Relaxed point defects in W4Se11In3 (P321)

Each is one defect in a periodic cell, named by the atoms that it adds and removes. Nearby atoms may have rearranged, and its site needn't be the most stable one. Unless it was free, the lattice is the bulk crystal's, which may come from another functional.

In in place of one Se atom (In19Se65W24, charge -1), relaxed in r2SCAN+rVV10:
108
Lattice="10.0106 5.7796 0 0 11.5593 0 0 0 22.3302" pbc="T T T"
Se 1.638 0.991 1.584
Se 3.315 3.873 1.587
Se 6.65 3.878 1.582
Se 1.636 6.756 1.577
Se 4.978 6.762 1.578
Se 8.303 6.762 1.575
Se 3.311 9.656 1.587
Se 6.646 9.661 1.586
Se 9.978 9.665 1.575
Se 4.976 12.543 1.588
Se 8.316 12.552 1.584
Se 9.991 15.437 1.585
W 3.309 1.951 3.241
W 1.638 4.832 3.234
W 4.984 4.84 3.237
W 8.316 4.839 3.234
W 3.303 7.713 3.222
W 6.641 7.73 3.234
W 9.96 7.742 3.216
W 1.641 10.624 3.239
W 4.98 10.618 3.242
W 8.316 10.626 3.236
W 6.647 13.517 3.231
W 9.99 13.509 3.235
Se 1.612 1.01 4.868
Se 3.317 3.881 4.891
Se 6.652 3.878 4.896
Se 1.639 6.752 4.888
Se 4.973 6.768 4.887
Se 8.307 6.762 4.88
Se 3.312 9.634 4.877
Se 6.657 9.656 4.891
Se 9.978 9.656 4.891
Se 4.983 12.546 4.891
Se 8.315 12.557 4.886
Se 9.99 15.436 4.89
In 3.042 11.461 7.45
Se 5.482 5.577 8.443
Se 8.74 7.702 8.397
Se 8.864 11.528 8.441
Se 2.131 3.729 8.486
Se 2.183 7.858 8.465
Se 5.661 9.551 8.502
Se 9.017 15.388 8.505
Se 5.345 13.223 8.698
In 1.063 1.493 9.565
In 1.105 5.807 9.75
In 4.452 7.606 9.738
In 7.746 5.714 9.762
In 7.773 13.466 9.798
In 4.32 3.735 9.903
In 7.854 9.595 9.909
In 1.451 10.113 9.856
In 4.274 11.137 10.159
In 1.14 1.949 12.407
In 1.132 5.808 12.538
In 4.47 7.7 12.543
In 7.782 5.758 12.55
In 1.134 9.733 12.594
In 7.767 13.487 12.584
In 4.413 3.812 12.669
In 7.812 9.585 12.677
In 4.56 11.508 12.869
Se 5.561 5.776 13.936
Se 8.964 7.628 13.933
Se 2.237 7.74 13.903
Se 8.927 11.579 13.942
Se 8.903 15.404 13.943
Se 2.164 3.875 13.952
Se 2.217 11.663 14.017
Se 5.633 9.478 14.111
Se 5.624 13.547 14.093
Se 0.017 1.936 17.396
Se 3.344 1.937 17.386
Se 1.67 4.836 17.397
Se 5.007 4.816 17.395
Se 8.344 4.835 17.396
Se 0.006 7.716 17.388
Se 3.353 7.716 17.394
Se 6.683 7.713 17.387
Se 1.668 10.594 17.395
Se 5.005 10.619 17.398
Se 8.343 10.597 17.397
Se 6.696 13.495 17.407
W 0.007 3.862 19.047
W 3.338 3.861 19.045
W 6.682 3.864 19.049
W 5.017 6.748 19.043
W 1.678 6.758 19.045
W 8.352 6.757 19.046
W 0.002 9.64 19.046
W 3.343 9.642 19.046
W 6.675 9.64 19.043
W 1.68 12.527 19.043
W 5.014 12.539 19.048
W 8.357 12.527 19.05
Se 0.013 1.936 20.696
Se 3.342 1.937 20.696
Se 1.673 4.83 20.696
Se 5.008 4.824 20.696
Se 8.348 4.831 20.698
Se 0.009 7.717 20.698
Se 3.349 7.715 20.695
Se 6.68 7.716 20.695
Se 1.672 10.602 20.696
Se 5.01 10.609 20.696
Se 8.345 10.599 20.697
Se 6.686 13.495 20.7

W in place of one In atom (In17Se66W25, charge +1, atomic moments summing to 1.7 μB), loosely relaxed in r2SCAN+rVV10:
108
Lattice="10.0106 5.7796 0 0 11.5593 0 0 0 22.3302" pbc="T T T"
Se 1.661 0.971 1.633
Se 3.336 3.857 1.63
Se 6.67 3.857 1.629
Se 1.662 6.743 1.63
Se 8.336 6.745 1.631
Se 4.998 6.751 1.631
Se 0 9.638 1.63
Se 3.333 9.638 1.632
Se 6.673 9.638 1.633
Se 10.005 9.637 1.633
Se 4.999 12.523 1.633
Se 8.335 12.529 1.631
W 3.33 1.932 3.283
W 1.664 4.816 3.283
W 5.004 4.824 3.282
W 8.339 4.816 3.282
W 3.326 7.712 3.284
W 6.668 7.711 3.283
W 10 7.712 3.286
W 1.667 10.604 3.284
W 5.002 10.595 3.286
W 8.34 10.604 3.287
W 6.665 13.493 3.283
W 10.005 13.491 3.281
Se 1.659 0.974 4.935
Se 3.343 3.859 4.929
Se 6.67 3.859 4.937
Se 1.659 6.739 4.929
Se 8.332 6.738 4.929
Se 4.996 6.754 4.93
Se 0.005 9.638 4.929
Se 3.332 9.636 4.94
Se 6.678 9.636 4.936
Se 10.007 9.637 4.94
Se 4.996 12.521 4.929
Se 8.333 12.536 4.931
Se 2.263 3.822 8.411
Se 5.582 5.787 8.42
Se 2.263 7.699 8.383
Se 8.926 7.673 8.362
Se 8.923 11.543 8.399
Se 5.633 13.539 8.377
Se 8.939 15.389 8.424
Se 5.558 9.654 8.467
Se 2.28 11.526 8.468
W 4.515 11.63 9.313
In 1.078 1.983 9.839
In 1.147 5.763 9.769
In 7.818 5.764 9.791
In 7.915 9.6 9.82
In 4.44 3.905 9.86
In 4.405 7.634 9.866
In 1.12 9.515 9.862
In 7.89 13.449 9.863
In 4.502 11.618 12.111
In 1.107 1.916 12.62
In 4.492 3.858 12.644
In 1.15 5.771 12.567
In 7.821 5.769 12.579
In 4.463 7.693 12.643
In 1.145 9.596 12.637
In 7.837 9.596 12.599
In 7.835 13.479 12.645
Se 5.522 9.775 13.738
Se 2.41 11.55 13.754
Se 5.541 13.378 13.827
Se 2.245 3.845 13.949
Se 8.95 11.531 13.949
Se 5.619 5.789 13.984
Se 2.24 7.669 13.998
Se 8.907 7.678 13.988
Se 8.931 15.424 13.985
Se 0.019 1.932 17.416
Se 3.345 1.931 17.402
Se 1.673 4.827 17.414
Se 5.007 4.811 17.415
Se 8.345 4.83 17.414
Se 0.01 7.709 17.402
Se 3.356 7.709 17.415
Se 6.682 7.71 17.404
Se 1.675 10.595 17.403
Se 5.013 10.604 17.406
Se 8.346 10.591 17.413
Se 6.69 13.49 17.406
W 0.01 3.857 19.063
W 3.341 3.854 19.061
W 5.02 6.742 19.06
W 1.679 6.751 19.059
W 8.353 6.752 19.06
W 0.007 9.636 19.054
W 3.347 9.638 19.056
W 6.678 9.634 19.059
W 1.683 12.521 19.058
W 5.017 12.529 19.054
W 8.354 12.523 19.056
W 6.683 15.414 19.059
Se 0.014 1.929 20.712
Se 1.676 4.824 20.714
Se 5.012 4.815 20.712
Se 8.351 4.822 20.71
Se 0.008 7.711 20.708
Se 3.35 7.711 20.71
Se 6.683 7.71 20.713
Se 1.676 10.596 20.709
Se 5.012 10.603 20.709
Se 8.348 10.598 20.711
Se 3.348 13.487 20.71
Se 6.686 13.487 20.708

W in place of one In atom (In17Se66W25, charge -1, atomic moments summing to 1.6 μB), loosely relaxed in r2SCAN+rVV10:
108
Lattice="10.0106 5.7796 0 0 11.5593 0 0 0 22.3302" pbc="T T T"
Se 1.651 1.007 1.597
Se 3.329 3.9 1.599
Se 6.663 3.892 1.61
Se 1.648 6.779 1.604
Se 4.992 6.784 1.605
Se 8.317 6.777 1.603
Se 3.325 9.672 1.603
Se 6.663 9.672 1.612
Se 9.99 9.68 1.6
Se 4.997 12.557 1.602
Se 8.326 12.564 1.611
Se 9.998 15.452 1.608
W 3.33 1.973 3.242
W 9.979 7.755 3.243
W 1.653 4.851 3.255
W 4.995 4.859 3.259
W 8.329 4.856 3.263
W 3.318 7.741 3.25
W 6.657 7.746 3.262
W 1.658 10.638 3.254
W 4.992 10.634 3.26
W 8.329 10.64 3.265
W 6.655 13.527 3.26
W 9.995 13.526 3.26
Se 1.648 1.033 4.869
Se 3.331 3.892 4.904
Se 6.661 3.893 4.919
Se 1.652 6.772 4.907
Se 4.984 6.788 4.91
Se 8.327 6.781 4.914
Se 3.326 9.661 4.904
Se 6.662 9.673 4.919
Se 9.997 9.67 4.914
Se 4.985 12.561 4.911
Se 8.324 12.571 4.914
Se 10.007 15.455 4.911
Se 2.154 11.248 7.635
Se 5.749 5.77 8.402
Se 8.929 11.447 8.406
Se 2.295 3.821 8.478
Se 2.267 7.603 8.499
Se 9.224 7.59 8.617
Se 9.039 15.318 8.555
Se 5.53 9.735 8.717
Se 5.483 13.313 8.691
W 3.828 11.53 9.226
In 4.517 3.933 9.819
In 1.116 5.682 9.848
In 4.51 7.599 9.83
In 7.889 13.354 9.837
In 7.93 5.727 9.863
In 7.946 9.508 9.866
In 1.386 9.685 9.859
In 1.648 1.704 9.99
In 4.228 11.521 12.002
In 4.418 3.878 12.602
In 1.067 5.719 12.632
In 7.768 5.772 12.643
In 4.419 7.645 12.604
In 7.737 9.599 12.636
In 7.768 13.426 12.596
In 1.026 1.954 12.691
In 1.088 9.645 12.666
Se 5.393 9.76 13.723
Se 5.433 13.322 13.681
Se 2.303 11.555 13.908
Se 2.241 3.865 14.046
Se 5.554 5.766 14.022
Se 2.184 7.665 13.968
Se 8.864 11.53 14.011
Se 8.847 15.362 13.991
Se 8.807 7.695 14.077
Se 0.016 1.938 17.405
Se 3.339 1.936 17.388
Se 1.664 4.836 17.405
Se 4.999 4.815 17.402
Se 8.341 4.838 17.398
Se 0.004 7.716 17.388
Se 3.35 7.715 17.4
Se 6.675 7.716 17.391
Se 1.667 10.599 17.394
Se 5.006 10.61 17.391
Se 8.34 10.593 17.403
Se 6.682 13.495 17.385
W 6.677 3.861 19.045
W 5.013 6.747 19.049
W 8.347 6.759 19.048
W 0 9.642 19.045
W 3.341 9.643 19.045
W 6.67 9.639 19.049
W 1.678 12.526 19.049
W 5.011 12.535 19.041
W 8.347 12.529 19.042
W 0.004 3.863 19.055
W 3.334 3.859 19.05
W 1.673 6.759 19.05
Se 0.008 1.934 20.702
Se 3.343 1.933 20.699
Se 1.67 4.832 20.704
Se 5.008 4.82 20.699
Se 8.343 4.829 20.697
Se -0.001 7.717 20.697
Se 3.345 7.718 20.699
Se 6.676 7.715 20.701
Se 1.67 10.6 20.698
Se 5.005 10.611 20.697
Se 8.34 10.606 20.7
Se 6.68 13.494 20.693

W in place of one In atom (In17Se66W25, charge -3), loosely relaxed in r2SCAN+rVV10:
108
Lattice="10.0106 5.7796 0 0 11.5593 0 0 0 22.3302" pbc="T T T"
Se 1.635 1.039 1.575
Se 3.312 3.935 1.583
Se 6.646 3.918 1.6
Se 1.631 6.809 1.59
Se 4.977 6.813 1.594
Se 8.295 6.805 1.585
Se 3.311 9.702 1.587
Se 6.646 9.704 1.603
Se 9.972 9.719 1.582
Se 4.981 12.588 1.587
Se 8.31 12.596 1.603
Se 9.979 15.48 1.596
W 3.315 2.008 3.224
W 1.636 4.882 3.242
W 4.978 4.888 3.247
W 3.301 7.769 3.234
W 9.958 7.791 3.215
W 1.643 10.668 3.236
W 4.971 10.669 3.248
W 8.312 4.887 3.25
W 6.642 7.775 3.251
W 8.313 10.671 3.255
W 6.635 13.553 3.251
W 9.982 13.557 3.251
Se 1.624 1.073 4.84
Se 3.313 3.922 4.894
Se 6.644 3.921 4.909
Se 1.639 6.802 4.901
Se 4.966 6.818 4.903
Se 8.316 6.815 4.9
Se 3.307 9.695 4.893
Se 6.643 9.705 4.91
Se 9.982 9.697 4.903
Se 4.958 12.592 4.908
Se 8.309 12.601 4.909
Se 9.993 15.49 4.9
Se 2.309 11.332 7.45
Se 5.826 5.694 8.437
Se 2.334 3.789 8.479
Se 2.296 7.562 8.517
Se 8.983 11.45 8.46
Se 9.25 7.59 8.662
Se 9.278 15.328 8.656
Se 5.498 9.671 8.8
Se 5.546 13.196 8.762
W 3.766 11.461 9.214
In 4.574 3.813 9.805
In 4.532 7.501 9.847
In 1.196 5.649 9.876
In 8.021 5.675 9.891
In 7.927 9.509 9.862
In 7.962 13.417 9.858
In 1.722 1.622 9.993
In 1.708 9.731 10.009
In 4.143 11.507 11.996
In 4.392 3.797 12.593
In 4.358 7.589 12.628
In 7.7 9.555 12.632
In 7.766 13.417 12.622
In 0.988 1.873 12.682
In 1.089 5.649 12.668
In 7.784 5.69 12.677
In 1.008 9.465 12.708
Se 5.354 9.715 13.72
Se 5.434 13.267 13.718
Se 2.227 11.464 13.928
Se 5.542 5.7 14.012
Se 8.852 11.478 14.007
Se 2.226 3.76 14.078
Se 2.183 7.544 14.104
Se 8.764 7.66 14.098
Se 8.788 15.308 14.128
Se 0.013 1.956 17.389
Se 3.336 1.954 17.37
Se 4.995 4.836 17.387
Se 1.662 4.857 17.386
Se 8.336 4.862 17.387
Se 0 7.734 17.373
Se 3.351 7.735 17.389
Se 6.671 7.734 17.376
Se 1.662 10.617 17.38
Se 5.002 10.628 17.374
Se 8.335 10.611 17.387
Se 6.679 13.515 17.369
W 1.676 0.987 19.035
W 0 3.883 19.04
W 3.33 3.877 19.035
W 6.673 3.88 19.032
W 1.67 6.779 19.037
W 5.011 6.766 19.04
W 8.343 6.781 19.039
W 3.338 9.663 19.035
W 6.667 9.658 19.037
W 8.344 12.547 19.028
W 5.007 12.554 19.027
W 10.005 15.439 19.033
Se 0.007 1.955 20.69
Se 3.34 1.952 20.685
Se 5.003 4.837 20.688
Se 8.339 4.848 20.686
Se 1.667 4.851 20.688
Se 3.341 7.737 20.688
Se 6.673 7.736 20.692
Se 1.665 10.62 20.686
Se 5.002 10.631 20.685
Se 8.338 10.624 20.687
Se 6.676 13.513 20.68
Se 10.006 13.515 20.684

W in place of one In atom (In17Se66W25, charge -2, atomic moments summing to 0.9 μB), loosely relaxed in r2SCAN+rVV10:
108
Lattice="10.0106 5.7796 0 0 11.5593 0 0 0 22.3302" pbc="T T T"
Se 1.632 1.045 1.571
Se 3.311 3.941 1.581
Se 6.644 3.927 1.595
Se 1.628 6.817 1.587
Se 4.974 6.818 1.588
Se 8.292 6.812 1.581
Se 3.307 9.708 1.584
Se 6.643 9.71 1.596
Se 9.969 9.725 1.577
Se 4.979 12.594 1.584
Se 8.306 12.603 1.597
Se 9.978 15.488 1.59
W 3.311 2.012 3.22
W 1.633 4.888 3.237
W 4.976 4.896 3.244
W 8.311 4.893 3.245
W 3.3 7.776 3.231
W 6.637 7.782 3.246
W 9.955 7.798 3.211
W 1.639 10.677 3.233
W 4.971 10.673 3.243
W 8.31 10.678 3.248
W 6.635 13.563 3.246
W 9.976 13.565 3.246
Se 1.619 1.081 4.835
Se 3.31 3.928 4.888
Se 6.643 3.929 4.904
Se 1.634 6.81 4.892
Se 4.965 6.824 4.899
Se 8.311 6.821 4.894
Se 3.306 9.697 4.884
Se 6.642 9.711 4.903
Se 9.977 9.705 4.895
Se 4.959 12.6 4.898
Se 8.305 12.607 4.903
Se 9.99 15.496 4.896
Se 2.315 11.337 7.454
Se 2.309 3.743 8.517
Se 5.8 5.656 8.453
Se 2.296 7.55 8.531
Se 8.954 11.439 8.47
Se 9.203 7.58 8.632
Se 9.263 15.318 8.643
Se 5.589 13.217 8.702
Se 5.494 9.64 8.751
W 3.799 11.485 9.196
In 4.556 3.781 9.833
In 1.165 5.637 9.882
In 8.003 5.66 9.891
In 4.532 7.479 9.86
In 7.916 9.497 9.881
In 7.981 13.415 9.89
In 1.63 1.597 10
In 1.671 9.715 9.992
In 4.179 11.511 11.994
In 4.43 3.778 12.62
In 4.395 7.574 12.64
In 7.715 9.538 12.649
In 1.013 1.843 12.71
In 1.101 5.637 12.669
In 7.801 5.676 12.677
In 1.042 9.463 12.709
In 7.788 13.403 12.651
Se 5.365 9.713 13.717
Se 5.458 13.25 13.742
Se 2.267 11.446 13.932
Se 5.565 5.685 14.024
Se 8.874 11.457 14.017
Se 2.247 3.748 14.065
Se 2.208 7.533 14.086
Se 8.786 7.64 14.098
Se 8.826 15.306 14.124
Se 0.01 1.964 17.392
Se 3.332 1.96 17.374
Se 4.991 4.842 17.39
Se 1.658 4.863 17.388
Se 8.333 4.869 17.389
Se 3.348 7.742 17.391
Se 6.668 7.741 17.379
Se 1.659 10.624 17.382
Se 4.999 10.635 17.376
Se 8.331 10.617 17.391
Se 6.677 13.521 17.372
Se 10.008 13.521 17.375
W 1.672 0.992 19.037
W 3.326 3.885 19.038
W 6.67 3.886 19.034
W 1.667 6.785 19.038
W 5.008 6.773 19.041
W 8.34 6.787 19.04
W 3.335 9.671 19.035
W 6.662 9.665 19.039
W 10.009 9.67 19.042
W 5.005 12.56 19.029
W 8.341 12.554 19.03
W 10.002 15.447 19.034
Se 0.004 1.962 20.691
Se 3.337 1.959 20.686
Se 5 4.844 20.688
Se 1.664 4.858 20.691
Se 8.336 4.855 20.687
Se 3.338 7.744 20.689
Se 6.669 7.742 20.692
Se 1.662 10.626 20.687
Se 4.998 10.638 20.686
Se 8.334 10.631 20.688
Se 6.674 13.519 20.681
Se 10.003 13.522 20.684

W in place of one Se atom (In18Se65W25, charge -2), loosely relaxed in r2SCAN+rVV10:
108
Lattice="10.0106 5.7796 0 0 11.5593 0 0 0 22.3302" pbc="T T T"
Se 0.057 3.966 1.537
Se 3.555 9.46 1.533
Se 3.383 3.729 1.717
Se 5.124 6.612 1.677
Se 8.394 6.643 1.679
Se 1.751 6.69 1.675
Se 0.034 9.548 1.664
Se 6.776 9.556 1.685
Se 5.003 12.454 1.714
Se 8.364 12.517 1.669
Se 6.732 15.338 1.729
Se 1.616 12.395 1.846
W 1.907 10.241 3.247
W 1.693 4.761 3.313
W 3.477 7.606 3.301
W 6.771 7.612 3.337
W 0.056 7.652 3.32
W 9.92 7.941 3.252
W 5.071 10.473 3.311
W 8.428 10.61 3.308
W 5.058 4.725 3.363
W 3.323 13.368 3.399
W 6.699 13.413 3.356
W 8.408 16.288 3.389
W 1.154 12.111 4.65
Se 1.76 6.675 4.947
Se 3.335 3.737 5.002
Se 0.043 3.907 5.02
Se 5.096 6.654 4.996
Se 8.472 6.688 5.03
Se 3.495 9.47 5.005
Se 0.128 9.555 5.012
Se 6.776 9.578 4.953
Se 4.996 12.393 4.997
Se 8.39 12.498 4.987
Se 6.716 15.323 5.031
Se 1.833 12.041 6.988
Se 2.14 4.065 8.416
Se 5.523 5.791 8.406
Se 2.17 7.876 8.408
Se 8.673 7.912 8.405
Se 5.439 9.752 8.4
Se 8.794 11.706 8.409
Se 5.344 13.494 8.481
Se 8.999 15.582 8.484
In 1.126 1.791 9.276
In 4.416 7.757 9.726
In 1.383 10.048 9.692
In 3.964 11.532 9.7
In 7.674 13.647 9.735
In 4.342 3.934 9.806
In 7.736 5.902 9.771
In 0.999 5.972 9.78
In 7.631 9.835 9.815
In 1.109 1.929 12.201
In 7.725 5.849 12.54
In 1.041 5.895 12.541
In 4.401 7.79 12.523
In 1.076 9.713 12.48
In 4.422 11.631 12.489
In 7.707 13.598 12.521
In 4.409 3.94 12.572
In 7.711 9.736 12.573
Se 2.109 3.866 13.765
Se 8.948 7.785 13.763
Se 2.151 11.696 13.842
Se 5.51 5.885 13.933
Se 2.184 7.788 13.917
Se 5.5 9.694 13.941
Se 8.827 11.684 13.914
Se 5.505 13.569 13.931
Se 8.863 15.494 13.9
Se 0.034 1.898 17.426
Se 1.694 4.793 17.422
Se 5.031 4.78 17.428
Se 0.027 7.681 17.419
Se 3.376 7.679 17.428
Se 6.703 7.679 17.42
Se 1.695 10.561 17.426
Se 5.029 10.578 17.432
Se 8.367 10.561 17.428
Se 3.364 13.457 17.42
Se 6.71 13.458 17.429
Se 8.367 16.357 17.433
W 0.031 3.825 19.079
W 3.362 3.822 19.077
W 1.699 6.717 19.072
W 5.04 6.709 19.077
W 8.373 6.721 19.081
W 0.028 9.604 19.079
W 3.367 9.605 19.083
W 6.699 9.604 19.077
W 1.7 12.491 19.077
W 5.035 12.501 19.08
W 8.375 12.493 19.078
W 6.703 15.383 19.081
Se 0.034 1.899 20.736
Se 1.699 4.793 20.729
Se 5.031 4.783 20.734
Se 0.031 7.677 20.731
Se 3.369 7.672 20.729
Se 6.702 7.679 20.734
Se 1.696 10.567 20.737
Se 5.036 10.573 20.734
Se 8.368 10.567 20.73
Se 3.362 13.457 20.736
Se 6.706 13.457 20.735
Se 8.37 16.351 20.733

W in place of one Se atom (In18Se65W25, charge -1, atomic moments summing to 0.9 μB), loosely relaxed in r2SCAN+rVV10:
108
Lattice="10.0106 5.7796 0 0 11.5593 0 0 0 22.3302" pbc="T T T"
Se 0.063 3.939 1.546
Se 8.374 6.629 1.636
Se 0.029 9.524 1.627
Se 3.536 9.466 1.552
Se 3.397 3.731 1.702
Se 5.11 6.611 1.673
Se 1.748 6.67 1.683
Se 6.764 9.546 1.693
Se 5.017 12.447 1.699
Se 8.365 12.493 1.663
Se 6.738 15.331 1.729
Se 1.639 12.399 1.834
W 9.881 7.883 3.226
W 1.844 10.233 3.236
W 1.716 4.73 3.316
W 0.042 7.641 3.315
W 3.466 7.603 3.304
W 6.765 7.587 3.334
W 5.062 10.489 3.315
W 8.429 10.588 3.307
W 5.06 4.725 3.359
W 3.359 13.384 3.394
W 6.708 13.399 3.35
W 8.442 16.294 3.364
W 1.257 12.17 4.678
Se 1.749 6.658 4.943
Se 6.767 9.562 4.949
Se 3.359 3.737 5.013
Se 0.046 3.861 5.003
Se 5.089 6.65 4.997
Se 8.476 6.669 5.025
Se 0.119 9.544 5.01
Se 3.466 9.481 4.992
Se 5.014 12.4 5.004
Se 8.391 12.477 4.986
Se 6.744 15.328 5.01
Se 1.837 12.11 7.01
Se 2.131 4.075 8.423
Se 5.519 5.816 8.401
Se 2.16 7.905 8.405
Se 8.695 7.923 8.415
Se 5.417 9.785 8.404
Se 8.786 11.723 8.401
Se 5.333 13.511 8.481
Se 9.002 15.61 8.492
In 1.119 1.844 9.368
In 4.407 7.777 9.729
In 1.373 10.06 9.726
In 3.97 11.566 9.738
In 7.67 13.665 9.733
In 4.343 3.958 9.808
In 7.727 5.922 9.782
In 0.989 5.999 9.778
In 7.622 9.853 9.806
In 1.092 1.931 12.264
In 1.022 5.909 12.541
In 4.385 7.79 12.528
In 1.065 9.719 12.509
In 4.4 11.642 12.523
In 7.694 13.608 12.52
In 4.4 3.951 12.574
In 7.709 5.861 12.551
In 7.698 9.752 12.566
Se 2.099 3.884 13.765
Se 8.92 7.802 13.777
Se 5.498 5.89 13.941
Se 2.172 7.79 13.928
Se 5.49 9.698 13.936
Se 2.138 11.7 13.88
Se 8.811 11.695 13.911
Se 5.495 13.583 13.934
Se 8.843 15.502 13.902
Se 0.043 1.889 17.42
Se 1.702 4.785 17.417
Se 5.039 4.771 17.423
Se 0.035 7.671 17.414
Se 3.385 7.67 17.422
Se 6.711 7.67 17.414
Se 1.703 10.552 17.421
Se 5.037 10.57 17.427
Se 8.375 10.553 17.421
Se 3.372 13.449 17.415
Se 6.718 13.449 17.423
Se 8.375 16.347 17.427
W 0.039 3.816 19.073
W 3.37 3.813 19.072
W 1.707 6.709 19.067
W 5.048 6.701 19.072
W 8.381 6.712 19.075
W 0.035 9.595 19.073
W 3.375 9.596 19.077
W 6.707 9.595 19.072
W 1.708 12.482 19.071
W 5.042 12.492 19.075
W 8.382 12.483 19.072
W 6.711 15.374 19.075
Se 0.042 1.89 20.728
Se 1.707 4.784 20.722
Se 5.04 4.774 20.727
Se 0.039 7.667 20.723
Se 3.377 7.664 20.722
Se 6.71 7.671 20.726
Se 1.704 10.558 20.729
Se 5.044 10.564 20.726
Se 8.376 10.557 20.723
Se 3.369 13.448 20.729
Se 6.714 13.449 20.728
Se 8.378 16.341 20.725

W in place of one Se atom (In18Se65W25, charge -3, atomic moments summing to 0.6 μB), loosely relaxed in r2SCAN+rVV10:
108
Lattice="10.0106 5.7796 0 0 11.5593 0 0 0 22.3302" pbc="T T T"
Se 0.071 3.957 1.516
Se 3.573 9.442 1.511
Se 0.04 9.529 1.645
Se 3.393 3.714 1.7
Se 5.135 6.595 1.66
Se 8.403 6.625 1.662
Se 1.765 6.677 1.666
Se 6.792 9.541 1.676
Se 5.016 12.439 1.695
Se 8.376 12.503 1.651
Se 6.738 15.321 1.713
Se 1.621 12.377 1.835
W 9.922 7.936 3.231
W 1.92 10.211 3.221
W 1.705 4.742 3.299
W 5.064 4.711 3.348
W 0.061 7.639 3.305
W 3.498 7.594 3.287
W 6.781 7.585 3.322
W 5.079 10.46 3.295
W 8.45 10.602 3.292
W 6.714 13.396 3.34
W 3.336 13.355 3.376
W 8.414 16.268 3.37
W 1.156 12.082 4.622
Se 1.773 6.661 4.932
Se 6.789 9.562 4.932
Se 3.345 3.719 4.988
Se 0.053 3.891 5.008
Se 5.11 6.637 4.987
Se 8.486 6.665 5.011
Se 0.135 9.542 4.993
Se 3.502 9.46 4.991
Se 5.008 12.382 4.979
Se 8.402 12.482 4.977
Se 6.722 15.306 5.014
Se 1.905 12.149 6.893
Se 8.578 7.911 8.345
Se 5.462 9.731 8.381
Se 8.905 15.575 8.429
Se 2.056 3.981 8.468
Se 5.386 5.78 8.46
Se 2.082 7.957 8.457
Se 8.779 11.703 8.472
Se 5.327 13.507 8.498
In 0.987 1.673 9.331
In 7.664 5.9 9.722
In 4.345 7.81 9.734
In 1.295 10.232 9.687
In 3.987 11.502 9.69
In 7.645 13.668 9.747
In 1.011 5.966 9.807
In 7.621 9.804 9.843
In 4.25 3.885 9.864
In 1.125 2.066 12.257
In 7.734 5.899 12.503
In 4.379 7.839 12.532
In 1.077 9.806 12.458
In 4.486 11.67 12.492
In 7.699 13.64 12.533
In 4.363 3.947 12.638
In 1.058 5.926 12.581
In 7.712 9.726 12.607
Se 8.94 7.791 13.822
Se 2.194 11.754 13.835
Se 2.115 3.972 13.929
Se 5.514 5.922 13.907
Se 2.16 7.874 13.92
Se 8.814 11.711 13.914
Se 8.86 15.548 13.887
Se 5.505 9.708 13.981
Se 5.531 13.616 13.994
Se 0.048 1.888 17.427
Se 1.704 4.785 17.43
Se 5.043 4.769 17.424
Se 0.04 7.67 17.42
Se 3.388 7.668 17.426
Se 6.716 7.668 17.418
Se 1.707 10.551 17.424
Se 5.041 10.568 17.432
Se 8.38 10.55 17.428
Se 3.376 13.447 17.42
Se 6.724 13.446 17.43
Se 8.38 16.345 17.432
W 0.043 3.814 19.084
W 3.374 3.812 19.078
W 1.711 6.707 19.076
W 5.053 6.698 19.076
W 8.385 6.71 19.081
W 0.04 9.593 19.08
W 3.379 9.594 19.082
W 6.71 9.592 19.077
W 1.713 12.479 19.078
W 5.047 12.49 19.081
W 8.388 12.481 19.08
W 6.715 15.372 19.08
Se 0.047 1.887 20.738
Se 1.712 4.783 20.733
Se 5.044 4.773 20.733
Se 0.044 7.667 20.734
Se 3.383 7.662 20.729
Se 6.714 7.667 20.735
Se 1.709 10.555 20.738
Se 5.048 10.562 20.734
Se 8.379 10.555 20.733
Se 3.374 13.446 20.737
Se 6.718 13.447 20.737
Se 8.382 16.34 20.733
